Relaxed structures from a DFT study of Mg on Ga's site at the Ga core of the perfect 60° dislocation in GaAs (F-43m)

They can include metastable forms and reference structures, such as a clean host or a free molecule. Learned potentials proposed many of the starting structures, and made any amorphous part.

The defect in the dipole's cell (As288Ga287Mg), relaxed in r2SCAN:
576
Lattice="18.9511 -19.7375 -0.8986 22.6495 19.7375 0.508 0 0 16.0337" pbc="T T T"
As 24.818 -0.434 -0.238
As 22.993 -3.706 -0.004
Ga 18.335 -2.879 -0.007
Ga 25.303 -2.886 0.034
Ga 23.181 -6.169 0.142
As 16.095 -3.752 0.082
As 20.643 -16.859 0.211
Ga 23.023 -16.021 0.206
As 23.191 -13.555 0.237
As 25.613 -10.268 0.232
Ga 20.928 -9.453 0.222
As 20.872 -6.992 0.161
As 27.971 -6.899 0.217
Ga 16.27 -6.193 0.221
As 30.405 -3.445 0.163
Ga 16.114 -16.042 0.268
As 16.273 -13.586 0.328
Ga 25.557 -12.757 0.252
Ga 18.577 -12.743 0.266
As 18.623 -10.287 0.267
Ga 27.96 -9.415 0.273
Ga 30.33 -5.959 0.261
Ga 14.072 -9.479 0.386
As 14.013 -7.057 0.389
Ga 11.645 -3.014 0.413
As 11.138 -0.64 0.385
As 11.788 -10.287 0.513
Ga 32.868 -2.776 0.462
Ga 9.477 -6.367 0.622
As 7.164 -7.048 0.727
As 9.472 -3.985 0.747
As 40.424 -0.435 0.665
As 33.489 -0.34 0.737
Ga 35.89 0.431 0.696
As 36.454 2.858 0.839
Ga 5.173 -2.852 0.878
Ga 1.193 0.443 1.048
Ga 32.147 3.976 1.009
Ga 34.448 7.045 0.962
As 5.709 -0.436 1.074
Ga 8.134 0.336 1.069
As 8.822 2.748 1.139
As 29.91 3.137 1.139
As 32.136 6.364 1.063
Ga 27.562 7.078 1.242
Ga 29.816 10.282 1.165
Ga 11.358 3.457 1.266
As 11.316 6.007 1.252
Ga 13.654 6.926 1.329
As 13.661 9.444 1.279
As 27.523 9.499 1.259
Ga 25.334 13.592 1.341
Ga 25.441 3.752 1.416
As 18.406 6.15 1.409
As 25.31 6.197 1.355
Ga 20.712 6.981 1.404
As 20.671 9.443 1.378
Ga 16.004 10.272 1.351
Ga 22.974 10.284 1.352
As 23.031 12.741 1.382
As 16.07 12.758 1.358
Ga 18.426 13.556 1.397
As 25.507 16.044 1.422
As 14.445 -0.54 1.544
As 16.253 2.834 1.463
As 23.207 2.859 1.504
Ga 18.557 3.685 1.492
As 18.629 16.021 1.46
Ga 20.997 16.863 1.467
As 21.362 -0.44 1.748
As 28.203 -0.292 1.728
Ga 16.677 0.387 1.667
Ga 23.624 0.417 1.725
As 19.512 -3.715 2.02
Ga 21.792 -2.884 1.982
As 26.547 -3.647 2.052
Ga 14.931 -2.925 2.068
Ga 30.212 0.919 2.06
Ga 19.53 -16.025 2.222
Ga 22.037 -12.736 2.241
As 22.089 -10.273 2.229
Ga 24.419 -9.456 2.225
As 17.42 -7.014 2.226
As 24.381 -6.989 2.161
Ga 19.7 -6.171 2.157
Ga 26.692 -6.102 2.182
Mg 28.996 -2.751 2.198
As 17.194 -16.887 2.26
As 19.707 -13.567 2.264
Ga 15.178 -12.735 2.346
As 29.123 -10.308 2.294
Ga 17.484 -9.462 2.276
As 31.483 -6.881 2.315
As 15.199 -10.299 2.376
Ga 12.873 -6.263 2.411
As 12.747 -3.851 2.397
Ga 10.641 -9.521 2.54
Ga 33.857 -6.117 2.457
As 34.015 -3.634 2.506
As 10.615 -7.122 2.599
Ga 36.441 -2.871 2.567
As 36.963 -0.437 2.687
Ga 39.341 0.416 2.677
Ga 6.076 -6.205 2.755
Ga 8.463 -3.09 2.792
Ga 32.525 0.704 2.778
As 6.162 -3.774 2.857
Ga 35.451 3.776 2.862
As 35.536 6.202 2.945
As 2.27 -0.412 3.047
As 33.162 3.063 2.979
As 9.048 -0.724 3.095
Ga 4.647 0.441 3.076
As 5.204 2.868 3.107
Ga 7.653 3.627 3.137
Ga 30.997 7.115 3.09
As 30.966 9.518 3.148
Ga 28.758 3.906 3.164
As 7.762 6.118 3.162
As 28.717 6.315 3.229
Ga 10.141 6.902 3.234
As 12.668 2.708 3.308
As 24.112 9.461 3.349
Ga 12.494 10.333 3.26
Ga 26.394 10.309 3.28
As 26.428 12.745 3.329
Ga 13.145 0.239 3.426
As 26.584 2.939 3.434
Ga 14.99 3.637 3.424
As 14.88 6.122 3.356
As 21.882 6.16 3.414
Ga 17.208 6.966 3.4
Ga 24.159 7.012 3.364
As 17.182 9.442 3.364
Ga 19.51 10.264 3.382
As 19.576 12.73 3.4
Ga 21.902 13.566 3.395
Ga 24.434 16.892 3.44
As 19.766 2.856 3.522
Ga 22.042 3.702 3.494
As 22.102 16.025 3.461
As 17.897 -0.444 3.719
Ga 20.161 0.408 3.712
Ga 27.03 0.521 3.699
As 24.816 -0.435 3.775
As 22.989 -3.708 4.03
Ga 18.334 -2.879 4.003
Ga 25.298 -2.889 3.994
Ga 23.181 -6.172 4.147
As 16.095 -3.753 4.091
As 20.643 -16.859 4.219
Ga 23.023 -16.021 4.215
As 23.191 -13.555 4.245
As 25.614 -10.268 4.238
Ga 20.928 -9.453 4.231
As 20.872 -6.993 4.171
As 27.974 -6.899 4.206
Ga 16.269 -6.194 4.23
Ga 16.114 -16.042 4.276
As 16.273 -13.586 4.337
Ga 25.557 -12.757 4.26
Ga 18.577 -12.743 4.275
As 18.623 -10.287 4.276
Ga 27.961 -9.416 4.276
Ga 30.344 -5.99 4.322
As 30.457 -3.479 4.286
Ga 14.07 -9.482 4.394
As 14.012 -7.059 4.398
Ga 11.645 -3.013 4.422
As 11.138 -0.64 4.393
As 11.785 -10.292 4.521
Ga 32.895 -2.783 4.548
Ga 9.477 -6.367 4.63
As 7.164 -7.048 4.735
As 40.424 -0.435 4.672
As 33.489 -0.335 4.741
Ga 35.891 0.432 4.7
As 9.472 -3.985 4.755
As 36.454 2.858 4.847
Ga 5.173 -2.852 4.886
Ga 32.135 3.961 5.011
Ga 34.443 7.038 4.969
As 5.709 -0.436 5.082
Ga 8.134 0.336 5.077
Ga 1.193 0.443 5.056
As 8.821 2.748 5.147
As 32.13 6.351 5.07
As 29.897 3.107 5.152
Ga 29.816 10.282 5.174
Ga 11.357 3.457 5.273
As 11.316 6.007 5.259
Ga 13.654 6.926 5.336
Ga 27.562 7.078 5.251
As 13.66 9.443 5.286
As 27.523 9.498 5.268
Ga 25.333 13.592 5.349
Ga 25.441 3.756 5.429
As 18.406 6.151 5.418
As 25.309 6.199 5.367
Ga 20.712 6.982 5.413
As 20.671 9.444 5.386
Ga 16.004 10.271 5.36
Ga 22.973 10.284 5.361
As 23.03 12.741 5.39
As 16.071 12.758 5.365
Ga 18.427 13.557 5.407
As 25.507 16.044 5.43
As 16.253 2.834 5.472
As 23.209 2.86 5.515
Ga 18.556 3.685 5.501
As 18.626 16.022 5.466
Ga 20.995 16.864 5.473
As 14.445 -0.541 5.553
Ga 16.676 0.387 5.676
Ga 23.623 0.418 5.734
As 21.362 -0.439 5.759
As 28.274 -0.38 5.757
As 19.509 -3.715 6.034
Ga 21.786 -2.882 5.999
As 26.621 -3.653 6.055
Ga 14.931 -2.925 6.077
Ga 29.001 -2.802 6.14
Ga 30.259 0.891 6.064
Ga 19.532 -16.023 6.23
Ga 22.041 -12.731 6.249
As 22.097 -10.266 6.237
Ga 24.429 -9.447 6.231
As 17.42 -7.013 6.236
As 24.397 -6.972 6.167
Ga 19.7 -6.171 6.166
Ga 26.73 -6.13 6.187
As 17.197 -16.885 6.268
As 19.71 -13.564 6.272
As 29.122 -10.314 6.301
Ga 17.484 -9.461 6.285
As 31.498 -6.917 6.342
Ga 15.179 -12.733 6.354
As 15.199 -10.297 6.384
Ga 12.872 -6.264 6.419
As 12.747 -3.851 6.406
Ga 10.64 -9.523 6.548
Ga 33.87 -6.133 6.474
As 34.058 -3.65 6.541
As 10.615 -7.124 6.607
Ga 36.47 -2.871 6.589
As 36.967 -0.433 6.694
Ga 39.345 0.418 6.685
Ga 6.076 -6.205 6.763
Ga 8.462 -3.09 6.8
Ga 32.563 0.719 6.787
As 6.161 -3.774 6.865
Ga 35.456 3.782 6.869
As 33.166 3.078 6.988
As 35.538 6.206 6.953
As 9.047 -0.724 7.104
As 2.27 -0.411 7.055
Ga 4.647 0.44 7.084
As 5.203 2.867 7.116
Ga 7.652 3.625 7.145
Ga 30.996 7.112 7.097
Ga 28.761 3.901 7.174
As 7.761 6.116 7.17
As 28.716 6.31 7.237
Ga 10.14 6.897 7.242
As 30.965 9.514 7.155
As 12.667 2.708 7.316
Ga 12.499 10.305 7.281
Ga 26.394 10.308 7.287
As 26.428 12.744 7.337
Ga 13.144 0.239 7.434
As 26.598 2.907 7.429
Ga 14.988 3.637 7.432
As 14.879 6.121 7.364
As 21.882 6.159 7.423
Ga 17.207 6.964 7.408
Ga 24.159 7.012 7.375
As 17.183 9.441 7.372
As 24.112 9.461 7.359
Ga 19.51 10.263 7.39
As 19.577 12.729 7.408
Ga 21.903 13.567 7.403
Ga 24.434 16.893 7.448
As 19.765 2.857 7.531
Ga 22.041 3.701 7.503
As 22.102 16.026 7.468
As 17.898 -0.444 7.728
Ga 20.162 0.409 7.722
Ga 27.055 0.483 7.716
As 24.827 -0.437 7.781
As 23.023 -3.706 8.025
Ga 18.333 -2.879 8.015
Ga 25.34 -2.876 8.019
As 16.095 -3.752 8.102
As 20.643 -16.858 8.227
Ga 23.023 -16.022 8.223
As 25.611 -10.27 8.247
Ga 20.932 -9.45 8.238
As 20.879 -6.989 8.178
As 27.965 -6.919 8.223
Ga 16.269 -6.194 8.239
Ga 23.189 -6.17 8.155
As 30.348 -3.444 8.234
Ga 16.117 -16.039 8.284
As 16.275 -13.583 8.345
As 23.191 -13.555 8.253
Ga 25.556 -12.76 8.268
Ga 18.579 -12.741 8.283
As 18.626 -10.284 8.284
Ga 27.96 -9.435 8.288
Ga 30.313 -6 8.299
Ga 14.07 -9.482 8.403
As 14.012 -7.059 8.407
Ga 11.643 -3.014 8.429
As 11.137 -0.64 8.401
As 11.785 -10.291 8.53
Ga 32.885 -2.751 8.518
Ga 9.476 -6.368 8.638
As 7.163 -7.049 8.743
As 40.426 -0.434 8.681
Ga 35.906 0.438 8.71
As 9.47 -3.986 8.763
As 33.498 -0.322 8.753
Ga 5.174 -2.852 8.893
As 36.456 2.864 8.855
Ga 32.136 3.965 9.024
Ga 34.443 7.04 8.978
As 5.708 -0.436 9.091
Ga 8.133 0.336 9.085
Ga 1.195 0.443 9.065
As 32.13 6.354 9.079
As 8.821 2.747 9.155
As 29.899 3.11 9.164
Ga 29.815 10.28 9.181
Ga 11.357 3.455 9.282
As 11.316 6.004 9.268
Ga 13.655 6.917 9.349
Ga 27.561 7.075 9.258
As 13.666 9.432 9.302
As 27.522 9.496 9.275
Ga 25.451 3.735 9.429
As 18.406 6.149 9.425
As 25.313 6.184 9.37
Ga 20.711 6.98 9.421
As 20.672 9.442 9.394
Ga 16.009 10.263 9.371
Ga 22.973 10.286 9.368
As 16.078 12.75 9.38
As 23.032 12.742 9.397
Ga 18.433 13.553 9.418
Ga 25.335 13.593 9.357
As 25.509 16.045 9.437
As 16.251 2.833 9.479
As 23.213 2.856 9.521
Ga 18.555 3.684 9.509
As 18.641 16.018 9.484
Ga 21.006 16.863 9.487
As 14.443 -0.54 9.56
Ga 16.674 0.386 9.683
Ga 23.632 0.414 9.748
As 21.368 -0.441 9.765
As 28.274 -0.365 9.787
As 19.523 -3.713 10.038
Ga 21.806 -2.882 10.001
As 26.611 -3.655 10.082
Ga 14.927 -2.925 10.085
Ga 30.266 0.899 10.08
Ga 19.533 -16.022 10.239
As 22.097 -10.265 10.246
Ga 24.429 -9.448 10.242
As 17.423 -7.012 10.243
As 24.395 -6.973 10.178
Ga 19.704 -6.169 10.174
Ga 26.727 -6.135 10.205
Ga 28.963 -2.778 10.153
As 17.197 -16.884 10.277
As 19.711 -13.563 10.28
Ga 22.041 -12.73 10.258
As 29.122 -10.316 10.313
Ga 17.486 -9.459 10.293
As 31.485 -6.894 10.335
Ga 15.181 -12.731 10.363
As 15.201 -10.296 10.393
Ga 12.871 -6.264 10.427
As 12.744 -3.852 10.414
Ga 33.863 -6.128 10.475
As 34.026 -3.642 10.529
Ga 10.64 -9.522 10.557
As 10.614 -7.123 10.616
Ga 36.458 -2.868 10.588
As 36.968 -0.433 10.705
Ga 39.347 0.418 10.695
Ga 6.076 -6.205 10.771
Ga 8.462 -3.091 10.809
Ga 32.567 0.723 10.803
As 6.161 -3.774 10.874
Ga 35.458 3.784 10.879
As 33.168 3.081 10.999
As 35.539 6.208 10.962
As 9.047 -0.724 11.112
As 2.271 -0.411 11.064
Ga 4.648 0.441 11.093
As 5.203 2.867 11.124
Ga 30.995 7.114 11.107
Ga 7.652 3.625 11.154
Ga 28.759 3.904 11.186
As 7.761 6.116 11.179
As 28.716 6.312 11.245
As 30.965 9.516 11.164
As 12.667 2.707 11.325
Ga 10.142 6.894 11.252
Ga 12.494 10.315 11.281
Ga 26.394 10.309 11.294
As 26.428 12.745 11.345
Ga 13.144 0.239 11.442
As 26.597 2.908 11.442
Ga 14.99 3.633 11.442
As 14.882 6.115 11.375
As 21.882 6.157 11.429
Ga 17.209 6.961 11.417
Ga 24.16 7.01 11.374
As 17.187 9.436 11.382
As 24.113 9.459 11.363
Ga 19.513 10.26 11.399
As 19.582 12.725 11.417
Ga 21.907 13.566 11.412
As 19.765 2.856 11.537
Ga 22.041 3.699 11.509
As 22.112 16.024 11.478
Ga 24.441 16.893 11.457
As 17.897 -0.445 11.733
Ga 20.161 0.408 11.727
As 24.829 -0.435 11.798
Ga 27.057 0.488 11.753
As 23.023 -3.704 12.038
Ga 18.333 -2.879 12.015
As 16.094 -3.752 12.105
Ga 25.34 -2.874 12.053
As 20.643 -16.858 12.236
Ga 23.023 -16.021 12.232
Ga 20.932 -9.45 12.248
As 20.879 -6.988 12.187
As 27.964 -6.916 12.238
Ga 16.269 -6.193 12.246
Ga 23.189 -6.168 12.168
As 30.342 -3.436 12.214
Ga 16.118 -16.039 12.293
As 23.191 -13.555 12.262
Ga 25.556 -12.759 12.278
Ga 18.58 -12.741 12.291
As 18.626 -10.284 12.292
As 25.611 -10.27 12.258
Ga 27.96 -9.433 12.299
Ga 30.311 -5.993 12.307
As 16.276 -13.583 12.353
Ga 14.07 -9.481 12.411
As 14.012 -7.058 12.414
Ga 11.644 -3.014 12.438
As 11.137 -0.64 12.41
As 11.786 -10.29 12.538
Ga 32.882 -2.751 12.526
Ga 9.476 -6.367 12.647
As 40.426 -0.434 12.691
Ga 35.905 0.437 12.722
As 7.164 -7.048 12.752
As 9.471 -3.985 12.772
As 33.497 -0.323 12.766
Ga 5.174 -2.853 12.903
As 36.458 2.863 12.864
Ga 32.136 3.966 13.035
Ga 34.444 7.041 12.987
As 5.709 -0.436 13.099
Ga 8.134 0.335 13.094
Ga 1.195 0.443 13.074
As 32.131 6.356 13.088
As 8.821 2.747 13.164
As 29.899 3.114 13.173
Ga 29.815 10.282 13.19
Ga 11.357 3.455 13.291
As 11.316 6.004 13.278
Ga 27.561 7.08 13.265
As 13.664 9.436 13.303
As 27.522 9.5 13.283
Ga 25.439 3.754 13.429
As 18.407 6.148 13.435
As 25.309 6.197 13.374
Ga 13.655 6.92 13.353
Ga 20.713 6.98 13.429
As 20.673 9.442 13.403
Ga 16.008 10.266 13.375
Ga 22.975 10.282 13.376
As 23.033 12.74 13.407
As 16.076 12.752 13.381
Ga 18.432 13.553 13.422
Ga 25.335 13.592 13.366
As 25.509 16.044 13.448
As 16.253 2.833 13.489
As 23.208 2.857 13.527
Ga 18.557 3.683 13.518
As 18.641 16.018 13.48
Ga 21.006 16.863 13.488
As 14.445 -0.54 13.568
Ga 16.677 0.386 13.692
As 21.359 -0.439 13.769
As 28.265 -0.363 13.816
Ga 23.622 0.414 13.76
As 19.509 -3.716 14.041
Ga 21.786 -2.883 14.003
As 26.62 -3.645 14.106
Ga 14.931 -2.925 14.092
Ga 30.255 0.903 14.097
Ga 19.532 -16.022 14.248
As 24.397 -6.97 14.189
Ga 19.7 -6.171 14.181
Ga 26.728 -6.123 14.222
Ga 28.997 -2.785 14.175
As 17.197 -16.885 14.286
As 19.71 -13.563 14.289
Ga 22.041 -12.73 14.267
As 22.097 -10.265 14.255
As 29.122 -10.313 14.324
Ga 17.485 -9.46 14.301
Ga 24.429 -9.445 14.253
As 17.42 -7.013 14.251
As 31.49 -6.903 14.335
Ga 15.18 -12.732 14.371
As 15.2 -10.296 14.401
Ga 12.873 -6.263 14.436
As 12.747 -3.851 14.422
Ga 33.864 -6.127 14.477
As 34.054 -3.645 14.521
Ga 10.641 -9.521 14.565
As 10.615 -7.122 14.624
Ga 36.468 -2.87 14.586
As 36.967 -0.434 14.715
Ga 39.344 0.418 14.704
Ga 6.077 -6.205 14.78
Ga 8.463 -3.09 14.818
Ga 32.559 0.721 14.816
As 6.162 -3.774 14.883
Ga 35.458 3.783 14.888
As 33.169 3.079 15.007
As 35.539 6.208 14.97
As 9.048 -0.724 15.121
As 2.27 -0.412 15.072
Ga 4.647 0.44 15.102
As 5.203 2.867 15.133
Ga 30.997 7.117 15.115
Ga 7.652 3.626 15.163
Ga 28.758 3.914 15.192
As 7.761 6.116 15.188
As 30.966 9.518 15.172
As 12.668 2.708 15.334
As 28.716 6.321 15.252
Ga 10.141 6.898 15.261
Ga 12.496 10.316 15.283
Ga 26.395 10.308 15.304
As 26.582 2.946 15.437
Ga 14.99 3.636 15.45
As 14.881 6.121 15.382
As 21.882 6.159 15.438
Ga 17.208 6.964 15.425
Ga 24.16 7.01 15.387
As 17.183 9.441 15.39
As 24.113 9.46 15.374
Ga 19.511 10.262 15.407
As 19.578 12.728 15.426
As 26.429 12.745 15.355
Ga 21.904 13.566 15.42
Ga 13.146 0.239 15.451
As 19.766 2.856 15.547
Ga 22.042 3.701 15.518
As 22.103 16.025 15.487
Ga 24.435 16.892 15.466
As 17.897 -0.444 15.743
Ga 20.162 0.408 15.737
Ga 27.025 0.546 15.757
